Relaxed structures from a DFT study of atomic H adsorbed on Mo(110), with half a layer of O in threefold hollows (2×1)

They can include metastable forms and reference structures, such as a clean host or a free molecule. Learned potentials proposed many of the starting structures, and made any amorphous part.

A slab (HMo64O8), relaxed in r2SCAN+rVV10 with the first 32 atoms held:
73
Lattice="10.8912 0 0 -3.6304 10.2683 0 0 0 25" pbc="T T F"
Mo 0.908 1.284 5
Mo 3.63 1.284 5
Mo 6.353 1.284 5
Mo 9.076 1.284 5
Mo 0 3.851 5
Mo 2.723 3.851 5
Mo 5.446 3.851 5
Mo 8.168 3.851 5
Mo -0.908 6.418 5
Mo 1.815 6.418 5
Mo 4.538 6.418 5
Mo 7.261 6.418 5
Mo -1.815 8.985 5
Mo 0.908 8.985 5
Mo 3.63 8.985 5
Mo 6.353 8.985 5
Mo 0 0 7.223
Mo 2.723 0 7.223
Mo 5.446 0 7.223
Mo 8.168 0 7.223
Mo -0.908 2.567 7.223
Mo 1.815 2.567 7.223
Mo 4.538 2.567 7.223
Mo 7.261 2.567 7.223
Mo -1.815 5.134 7.223
Mo 0.908 5.134 7.223
Mo 3.63 5.134 7.223
Mo 6.353 5.134 7.223
Mo -2.723 7.701 7.223
Mo 0 7.701 7.223
Mo 2.723 7.701 7.223
Mo 5.446 7.701 7.223
Mo 3.61 1.298 9.425
Mo 9.059 1.298 9.434
Mo 2.707 3.863 9.426
Mo 8.153 3.867 9.436
Mo 1.796 6.432 9.426
Mo 7.243 6.433 9.437
Mo 0.887 9.002 9.431
Mo 6.331 8.999 9.426
Mo 0.903 1.288 9.486
Mo 6.347 1.293 9.484
Mo -0.007 3.858 9.484
Mo 5.438 3.855 9.477
Mo -0.912 6.421 9.488
Mo 4.528 6.427 9.479
Mo -1.821 8.994 9.485
Mo 3.623 8.992 9.482
Mo 5.334 0.085 11.635
Mo 10.785 0.065 11.638
Mo 4.432 2.66 11.622
Mo 9.871 2.662 11.634
Mo 3.523 5.226 11.624
Mo 2.608 7.781 11.63
Mo 8.039 7.808 11.636
Mo 1.835 2.535 11.696
Mo 7.275 2.544 11.702
Mo 0.923 5.107 11.688
Mo 6.34 5.106 11.694
Mo 8.98 5.196 11.662
Mo 0.016 7.672 11.693
Mo 5.439 7.688 11.689
Mo -0.893 10.236 11.698
Mo 4.55 10.249 11.698
O 1.291 0.913 12.809
O 6.742 0.917 12.812
O 0.408 3.479 12.81
O 5.834 3.464 12.822
O -0.467 6.044 12.818
O 4.924 6.061 12.815
H 7.761 6.087 12.767
O -1.393 8.621 12.819
O 4.012 8.629 12.81

A slab (HMo64O8), relaxed in rev-vdW-DF2 with the first 32 atoms held:
73
Lattice="10.9054 0 0 -3.6351 10.2817 0 0 0 25.0325" pbc="T T F"
Mo 0.909 1.286 5.006
Mo 3.635 1.286 5.006
Mo 6.361 1.286 5.006
Mo 9.088 1.286 5.006
Mo 0 3.856 5.006
Mo 2.727 3.856 5.006
Mo 5.453 3.856 5.006
Mo 8.179 3.856 5.006
Mo -0.909 6.426 5.006
Mo 1.817 6.426 5.006
Mo 4.544 6.426 5.006
Mo 7.27 6.426 5.006
Mo -1.817 8.997 5.006
Mo 0.909 8.997 5.006
Mo 3.635 8.997 5.006
Mo 6.361 8.997 5.006
Mo 0 0 7.232
Mo 2.727 0 7.232
Mo 5.453 0 7.232
Mo 8.179 0 7.232
Mo -0.909 2.57 7.232
Mo 1.817 2.57 7.232
Mo 4.544 2.57 7.232
Mo 7.27 2.57 7.232
Mo -1.817 5.141 7.232
Mo 0.909 5.141 7.232
Mo 3.635 5.141 7.232
Mo 6.361 5.141 7.232
Mo -2.727 7.711 7.232
Mo 0 7.711 7.232
Mo 2.727 7.711 7.232
Mo 5.453 7.711 7.232
Mo 3.614 1.3 9.436
Mo 9.069 1.301 9.445
Mo 2.709 3.87 9.437
Mo 8.162 3.873 9.446
Mo 1.798 6.441 9.437
Mo 7.252 6.442 9.449
Mo 0.887 9.015 9.442
Mo 6.339 9.013 9.437
Mo 0.902 1.29 9.499
Mo 6.353 1.296 9.496
Mo -0.01 3.864 9.496
Mo 5.444 3.861 9.487
Mo -0.914 6.43 9.499
Mo 4.534 6.436 9.491
Mo -1.825 9.006 9.496
Mo 3.627 9.005 9.495
Mo 5.336 0.092 11.649
Mo 4.434 2.672 11.637
Mo 3.524 5.239 11.64
Mo 2.606 7.799 11.646
Mo 10.793 0.073 11.654
Mo 1.829 2.546 11.706
Mo 7.276 2.554 11.712
Mo 9.881 2.672 11.651
Mo 0.917 5.122 11.698
Mo 6.34 5.121 11.705
Mo 8.993 5.207 11.674
Mo 0.007 7.689 11.703
Mo 5.438 7.705 11.7
Mo 8.047 7.827 11.652
Mo -0.904 10.256 11.706
Mo 4.547 10.269 11.708
O 1.296 0.919 12.833
O 6.754 0.923 12.835
O 0.413 3.489 12.834
O 5.845 3.474 12.847
O -0.466 6.057 12.843
O 4.932 6.072 12.84
H 7.764 6.096 12.783
O -1.391 8.637 12.844
O 4.02 8.643 12.835

A slab (HMo64O8), relaxed in vdW-DF2 with the first 32 atoms held:
73
Lattice="11.1831 0 0 -3.7277 10.5435 0 0 0 25.67" pbc="T T F"
Mo 0.932 1.318 5.134
Mo 3.727 1.318 5.134
Mo 6.523 1.318 5.134
Mo 9.319 1.318 5.134
Mo 0 3.954 5.134
Mo 2.796 3.954 5.134
Mo 5.592 3.954 5.134
Mo 8.387 3.954 5.134
Mo -0.932 6.59 5.134
Mo 1.864 6.59 5.134
Mo 4.66 6.59 5.134
Mo 7.456 6.59 5.134
Mo -1.864 9.226 5.134
Mo 0.932 9.226 5.134
Mo 3.727 9.226 5.134
Mo 6.523 9.226 5.134
Mo 0 0 7.417
Mo 2.796 0 7.417
Mo 5.592 0 7.417
Mo 8.387 0 7.417
Mo -0.932 2.636 7.417
Mo 1.864 2.636 7.417
Mo 4.66 2.636 7.417
Mo 7.456 2.636 7.417
Mo -1.864 5.272 7.417
Mo 0.932 5.272 7.417
Mo 3.727 5.272 7.417
Mo 6.523 5.272 7.417
Mo -2.796 7.907 7.417
Mo 0 7.907 7.417
Mo 2.796 7.907 7.417
Mo 5.592 7.907 7.417
Mo 0.93 1.322 9.743
Mo 3.706 1.334 9.677
Mo 6.519 1.328 9.741
Mo 9.302 1.335 9.69
Mo -0.006 3.962 9.739
Mo 2.779 3.969 9.678
Mo 5.586 3.959 9.733
Mo 8.369 3.971 9.686
Mo -0.934 6.593 9.745
Mo 1.844 6.606 9.677
Mo 4.652 6.599 9.734
Mo 7.438 6.607 9.692
Mo -1.87 9.235 9.742
Mo 0.909 9.245 9.684
Mo 3.722 9.234 9.737
Mo 6.499 9.242 9.676
Mo 5.458 0.093 11.949
Mo 4.532 2.736 11.936
Mo 3.601 5.369 11.937
Mo 2.656 7.994 11.944
Mo 11.06 0.057 11.955
Mo 1.895 2.595 12.01
Mo 7.479 2.606 12.017
Mo 10.116 2.751 11.95
Mo 0.96 5.237 11.999
Mo 6.521 5.236 12.008
Mo 9.21 5.324 11.974
Mo 0.026 7.87 12.008
Mo 5.59 7.891 11.997
Mo 8.23 8.028 11.954
Mo -0.904 10.504 12.012
Mo 4.684 10.518 12.012
O 1.321 0.927 13.129
O 6.924 0.933 13.134
O 5.989 3.548 13.146
O 0.427 3.563 13.134
O -0.476 6.196 13.138
O 5.057 6.216 13.135
H 7.984 6.234 13.092
O -1.423 8.845 13.142
O 4.119 8.85 13.132

A slab (HMo64O8), relaxed in RPBE with the first 32 atoms held:
73
Lattice="10.9969 0 0 -3.6656 10.3679 0 0 0 25.2425" pbc="T T F"
Mo 0.917 1.297 5.048
Mo 3.665 1.297 5.048
Mo 6.415 1.297 5.048
Mo 9.164 1.297 5.048
Mo 0 3.888 5.048
Mo 2.749 3.888 5.048
Mo 5.499 3.888 5.048
Mo 8.247 3.888 5.048
Mo -0.917 6.48 5.048
Mo 1.833 6.48 5.048
Mo 4.582 6.48 5.048
Mo 7.331 6.48 5.048
Mo -1.833 9.072 5.048
Mo 0.917 9.072 5.048
Mo 3.665 9.072 5.048
Mo 6.415 9.072 5.048
Mo 0 0 7.293
Mo 2.749 0 7.293
Mo 5.499 0 7.293
Mo 8.247 0 7.293
Mo -0.917 2.592 7.293
Mo 1.833 2.592 7.293
Mo 4.582 2.592 7.293
Mo 7.331 2.592 7.293
Mo -1.833 5.184 7.293
Mo 0.917 5.184 7.293
Mo 3.665 5.184 7.293
Mo 6.415 5.184 7.293
Mo -2.749 7.776 7.293
Mo 0 7.776 7.293
Mo 2.749 7.776 7.293
Mo 5.499 7.776 7.293
Mo 3.644 1.312 9.517
Mo 9.146 1.312 9.527
Mo 2.732 3.902 9.517
Mo 8.23 3.906 9.527
Mo 1.813 6.496 9.518
Mo 7.313 6.496 9.53
Mo 0.894 9.091 9.523
Mo 6.392 9.088 9.518
Mo 0.911 1.301 9.58
Mo 6.408 1.306 9.577
Mo -0.008 3.896 9.576
Mo 5.491 3.893 9.569
Mo -0.921 6.484 9.581
Mo 4.573 6.49 9.572
Mo -1.839 9.081 9.578
Mo 3.658 9.08 9.575
Mo 5.384 0.094 11.742
Mo 10.889 0.07 11.747
Mo 4.474 2.696 11.729
Mo 9.966 2.698 11.742
Mo 3.556 5.284 11.732
Mo 2.631 7.865 11.738
Mo 8.117 7.892 11.746
Mo 1.845 2.561 11.804
Mo 7.338 2.569 11.811
Mo 0.925 5.159 11.796
Mo 6.394 5.157 11.805
Mo 9.07 5.25 11.769
Mo 0.009 7.749 11.802
Mo 5.484 7.764 11.797
Mo -0.91 10.336 11.804
Mo 4.588 10.348 11.807
O 1.31 0.918 12.939
O 6.816 0.922 12.943
O 0.422 3.51 12.942
O -0.463 6.101 12.95
O 4.977 6.114 12.947
H 7.836 6.14 12.866
O 4.06 8.707 12.942
O 5.899 3.493 12.954
O -1.395 8.704 12.951
